Relaxed structures from a DFT study of the etch step (*O)3SiF + MeOH(g) → (*O)2SiF(OCH3) + *OH (MeOH breaking the Si-O back bond) on amorphous SiO2 with 4.1 OH per nm²

They can include metastable forms, forms that only their symmetry keeps from distorting, and reference structures, such as a clean host or a free molecule. Many lattices were held, and may come from another functional. Learned potentials proposed many of the starting structures, and made any amorphous part.

A slab (1 C, 1 F, 15 H, 60 O and 29 Si atoms), relaxed in r2SCAN+rVV10 with the first 34 atoms held:
106
Lattice="12.0481 0 0 -0.1842 12.0409 0 0 0 25" pbc="T T F"
H 6.495 8.504 6
H 1.397 2.37 6.221
H 5.891 4.253 6.189
H 11.44 11.547 6.236
O 0.269 11.59 6.618
O 0.771 2.226 6.933
O 8.161 3.645 7.092
H 10.634 4.226 7.212
Si 6.606 3.958 7.436
Si 6.571 8.685 7.449
Si 0.771 0.764 7.654
O 7.192 10.182 7.744
H 2.94 4.14 7.884
Si 9.444 3.98 8.027
O 5.941 2.668 8.148
O 7.549 7.546 8.092
O 5.076 8.57 8.086
O 2.237 0.405 8.21
O 6.488 5.182 8.481
O 9.145 0.083 8.704
O 11.695 0.874 8.784
O 9.067 5.368 8.81
O 3.884 10.753 8.875
O 9.703 2.679 8.951
Si 7.654 6.183 8.968
Si 7.948 10.878 9
Si 3.326 0.06 9.346
Si 10.2 1.178 9.301
Si 4.285 9.267 9.312
O 8.806 9.659 9.647
O 2.968 8.441 9.835
O 6.863 11.426 10.101
O 5.329 9.28 10.562
O 2.308 11.819 10.685
Si 2.947 4.275 9.352
O 2.986 5.871 9.501
Si 5.34 2.517 9.641
O 4.484 1.146 9.659
O 4.315 3.701 10.006
O 1.712 3.588 10.183
O 7.336 6.437 10.535
Si 2.869 7.026 10.598
O 6.589 2.655 10.665
O 10.272 1.058 10.907
Si 9.267 9.491 11.198
O 1.454 6.794 11.351
O 10.812 9.875 11.409
O 4.166 7.049 11.586
Si 1.271 3.266 11.725
O 9.013 7.998 11.723
Si 7.158 11.509 11.706
O 11.704 3.102 11.786
O 9.021 3.156 11.901
Si 4.994 8.419 11.926
Si 10.368 2.222 12.036
Si 7.532 2.504 11.962
Si 7.682 7.105 11.962
Si 2.033 0.275 12.145
O 7.823 0.935 12.139
O 8.352 10.5 12.07
O 2.003 1.901 12.239
O 0.347 11.771 12.308
O 6.447 8.031 12.494
O 1.692 4.533 12.669
Si 11.635 10.402 12.693
O 5.942 11.226 12.744
Si 1.23 6.094 12.804
O 4.043 9.269 12.912
O 7.967 6.05 13.141
O 0.602 9.22 13.111
O 6.731 3.024 13.273
O 2.778 11.615 13.27
O 11.76 6.172 13.37
O 10.405 1.526 13.492
O 2.08 7.062 13.814
O 10.648 10.866 13.898
Si 3.435 10.315 13.988
Si 1.324 8.422 14.339
F 4.458 2.323 14.354
Si 6.056 11.33 14.383
Si 10.669 0.311 14.537
Si 6.023 2.355 14.547
Si 8.295 6.414 14.709
O 9.731 7.175 14.743
O 6.532 0.841 14.818
Si 11.248 6.65 14.864
O 2.395 9.483 14.926
O 4.621 10.859 14.942
O 7.194 10.368 14.999
H 7.136 8.289 15.196
H 8.054 10.786 15.2
O 0.168 7.886 15.341
O 12.031 0.59 15.369
H 8.67 0.869 15.419
O 7.157 7.338 15.378
O 9.349 0.189 15.497
O 8.491 5.038 15.546
H 7.735 4.426 15.637
H 0.158 1.479 15.684
O 6.412 3.29 15.812
O 11.348 5.425 15.919
H 10.49 5.005 16.083
H 4.743 3.447 17.046
C 5.797 3.168 17.106
H 5.892 2.146 17.48
H 6.316 3.852 17.776
